Relaxed structures: Mg5CuNi2O8

In Mg5CuNi2O8, every Cu atom was replaced by Cr, Fe or Co. Each began in the structure of Mg5CuNi2O8, and the atoms and the lattice relaxed within its symmetry.

Mg5CuNi2O8 (P4/mmm), spin-polarized, relaxed in PBEsol (doubtful):
{"group": "P4/mmm", "cell": {"a": 4.165, "c": 8.441}, "sites": [["Cu", "1a", 0, 0, 0], ["Mg", "1c", 0.5, 0.5, 0], ["Mg", "4i", 0, 0.5, 0.2535], ["Ni", "1b", 0, 0, 0.5], ["Ni", "1d", 0.5, 0.5, 0.5], ["O", "2e", 0, 0.5, 0.5], ["O", "2f", 0, 0.5, 0], ["O", "2g", 0, 0, 0.2704], ["O", "2h", 0.5, 0.5, 0.2496]]}

Mg5CuNi2O8 (P4/mmm), spin-polarized, relaxed in r2SCAN+rVV10 (doubtful):
{"group": "P4/mmm", "cell": {"a": 4.187, "c": 8.35}, "sites": [["Cu", "1a", 0, 0, 0], ["Mg", "1c", 0.5, 0.5, 0], ["Mg", "4i", 0, 0.5, 0.2513], ["Ni", "1b", 0, 0, 0.5], ["Ni", "1d", 0.5, 0.5, 0.5], ["O", "2e", 0, 0.5, 0.5], ["O", "2f", 0, 0.5, 0], ["O", "2g", 0, 0, 0.2549], ["O", "2h", 0.5, 0.5, 0.2494]]}

Mg5CrNi2O8 (P4/mmm), spin-polarized, relaxed in PBEsol:
{"group": "P4/mmm", "cell": {"a": 4.193, "c": 8.429}, "sites": [["Cr", "1a", 0, 0, 0], ["Mg", "1c", 0.5, 0.5, 0], ["Mg", "4i", 0, 0.5, 0.2592], ["Ni", "1b", 0, 0, 0.5], ["Ni", "1d", 0.5, 0.5, 0.5], ["O", "2e", 0, 0.5, 0.5], ["O", "2f", 0, 0.5, 0], ["O", "2g", 0, 0, 0.2375], ["O", "2h", 0.5, 0.5, 0.2459]]}

Mg5CrNi2O8 (P4/mmm), spin-polarized, relaxed in r2SCAN+rVV10:
{"group": "P4/mmm", "cell": {"a": 4.219, "c": 8.335}, "sites": [["Cr", "1a", 0, 0, 0], ["Mg", "1c", 0.5, 0.5, 0], ["Mg", "4i", 0, 0.5, 0.2564], ["Ni", "1b", 0, 0, 0.5], ["Ni", "1d", 0.5, 0.5, 0.5], ["O", "2e", 0, 0.5, 0.5], ["O", "2f", 0, 0.5, 0], ["O", "2g", 0, 0, 0.244], ["O", "2h", 0.5, 0.5, 0.2468]]}

Mg5CrNi2O8 (P4/mmm), spin-polarized, relaxed in HSE06:
{"group": "P4/mmm", "cell": {"a": 4.247, "c": 8.315}, "sites": [["Cr", "1a", 0, 0, 0], ["Mg", "1c", 0.5, 0.5, 0], ["Mg", "4i", 0, 0.5, 0.2536], ["Ni", "1b", 0, 0, 0.5], ["Ni", "1d", 0.5, 0.5, 0.5], ["O", "2e", 0, 0.5, 0.5], ["O", "2f", 0, 0.5, 0], ["O", "2g", 0, 0, 0.2463], ["O", "2h", 0.5, 0.5, 0.2486]]}

Mg5FeNi2O8 (P4/mmm), spin-polarized, not the ground state, relaxed in PBEsol:
{"group": "P4/mmm", "cell": {"a": 4.198, "c": 8.398}, "sites": [["Fe", "1a", 0, 0, 0], ["Mg", "1c", 0.5, 0.5, 0], ["Mg", "4i", 0, 0.5, 0.2572], ["Ni", "1b", 0, 0, 0.5], ["Ni", "1d", 0.5, 0.5, 0.5], ["O", "2e", 0, 0.5, 0.5], ["O", "2f", 0, 0.5, 0], ["O", "2g", 0, 0, 0.2493], ["O", "2h", 0.5, 0.5, 0.2474]]}

Mg5FeNi2O8 (P4/mmm), spin-polarized, not the ground state, relaxed in r2SCAN+rVV10:
{"group": "P4/mmm", "cell": {"a": 4.221, "c": 8.343}, "sites": [["Fe", "1a", 0, 0, 0], ["Mg", "1c", 0.5, 0.5, 0], ["Mg", "4i", 0, 0.5, 0.254], ["Ni", "1b", 0, 0, 0.5], ["Ni", "1d", 0.5, 0.5, 0.5], ["O", "2e", 0, 0.5, 0.5], ["O", "2f", 0, 0.5, 0], ["O", "2g", 0, 0, 0.2495], ["O", "2h", 0.5, 0.5, 0.2489]]}

Mg5FeNi2O8 (P4/mmm), spin-polarized, not the ground state, relaxed in HSE06:
{"group": "P4/mmm", "cell": {"a": 4.235, "c": 8.364}, "sites": [["Fe", "1a", 0, 0, 0], ["Mg", "1c", 0.5, 0.5, 0], ["Mg", "4i", 0, 0.5, 0.2522], ["Ni", "1b", 0, 0, 0.5], ["Ni", "1d", 0.5, 0.5, 0.5], ["O", "2e", 0, 0.5, 0.5], ["O", "2f", 0, 0.5, 0], ["O", "2g", 0, 0, 0.2529], ["O", "2h", 0.5, 0.5, 0.2503]]}

Mg5CoNi2O8 (P4/mmm), spin-polarized, not the ground state, relaxed in PBEsol:
{"group": "P4/mmm", "cell": {"a": 4.175, "c": 8.36}, "sites": [["Co", "1a", 0, 0, 0], ["Mg", "1c", 0.5, 0.5, 0], ["Mg", "4i", 0, 0.5, 0.2535], ["Ni", "1b", 0, 0, 0.5], ["Ni", "1d", 0.5, 0.5, 0.5], ["O", "2e", 0, 0.5, 0.5], ["O", "2f", 0, 0.5, 0], ["O", "2g", 0, 0, 0.2523], ["O", "2h", 0.5, 0.5, 0.2487]]}

Mg5CoNi2O8 (P4/mmm), spin-polarized, not the ground state, relaxed in r2SCAN+rVV10:
{"group": "P4/mmm", "cell": {"a": 4.182, "c": 8.431}, "sites": [["Co", "1a", 0, 0, 0], ["Mg", "1c", 0.5, 0.5, 0], ["Mg", "4i", 0, 0.5, 0.2537], ["Ni", "1b", 0, 0, 0.5], ["Ni", "1d", 0.5, 0.5, 0.5], ["O", "2e", 0, 0.5, 0.5], ["O", "2f", 0, 0.5, 0], ["O", "2g", 0, 0, 0.2556], ["O", "2h", 0.5, 0.5, 0.2486]]}
